Relaxed surfaces of ScTiN2 (R-3m)

Miller indices refer to the conventional cell with roughly a = 3.1 Å, c = 15.2 Å. A slab's termination, or an adsorbate's site, needn't be the most stable one. Unless it was free, the lattice is the bulk crystal's, which may come from another functional.

A (10-14) slab with CO added as an adsorbate (CN16OSc8Ti8), relaxed in RPBE with the first 16 atoms held:
34
Lattice="6.1994 0 0 0 6.2321 0 0 0 21.572" pbc="T T F"
N 0 3.254 6.214
N 3.1 3.254 6.214
N 0 6.207 6.245
N 3.1 6.207 6.245
Sc 1.55 1.598 6.26
Sc 4.65 1.598 6.26
Ti 1.55 4.741 6.418
Ti 4.65 4.741 6.418
N 1.55 1.545 8.419
N 4.65 1.545 8.419
N 1.55 4.757 8.373
N 4.65 4.757 8.373
Ti 0 0.074 8.481
Ti 3.1 0.074 8.481
Sc 0 3.116 8.463
Sc 3.1 3.116 8.463
N 0 0.062 10.643
Ti 1.54 1.522 10.597
Ti 4.66 1.523 10.597
Sc 1.543 4.731 10.613
Sc 4.657 4.731 10.613
N 3.1 0.062 10.656
N 0 3.081 10.698
N 3.1 3.084 10.693
Ti 0 3.091 12.649
Ti 3.1 3.103 12.641
Sc 3.1 0.009 12.814
N 1.556 1.638 12.809
N 4.644 1.638 12.81
N 1.56 4.573 12.846
N 4.64 4.573 12.846
Sc 0.001 0.001 12.885
C 0.037 6.168 15.344
O 0.072 6.111 16.49

A (10-14) slab with CO added as an adsorbate (CN16OSc8Ti8), relaxed in RPBE with the first 16 atoms held:
34
Lattice="6.1994 0 0 0 6.2321 0 0 0 21.572" pbc="T T F"
N 0 3.254 6.214
N 3.1 3.254 6.214
N 0 6.207 6.245
N 3.1 6.207 6.245
Sc 1.55 1.598 6.26
Sc 4.65 1.598 6.26
Ti 1.55 4.741 6.418
Ti 4.65 4.741 6.418
N 1.55 1.545 8.419
N 4.65 1.545 8.419
N 1.55 4.757 8.373
N 4.65 4.757 8.373
Ti 0 0.074 8.481
Ti 3.1 0.074 8.481
Sc 0 3.116 8.463
Sc 3.1 3.116 8.463
N 3.1 0.064 10.632
Ti 1.53 1.552 10.605
Ti 4.669 1.552 10.606
Sc 1.537 4.707 10.617
Sc 4.662 4.707 10.617
N 0 0.064 10.656
N 0 3.081 10.676
N 3.1 3.085 10.698
Ti 0 3.095 12.737
Ti 3.099 3.106 12.654
Sc 0 0.008 12.812
Sc 3.099 0.009 12.79
N 1.564 1.619 12.805
N 4.635 1.619 12.806
N 1.57 4.601 12.845
N 4.629 4.601 12.845
C 6.198 3.144 14.993
O 6.196 3.186 16.144
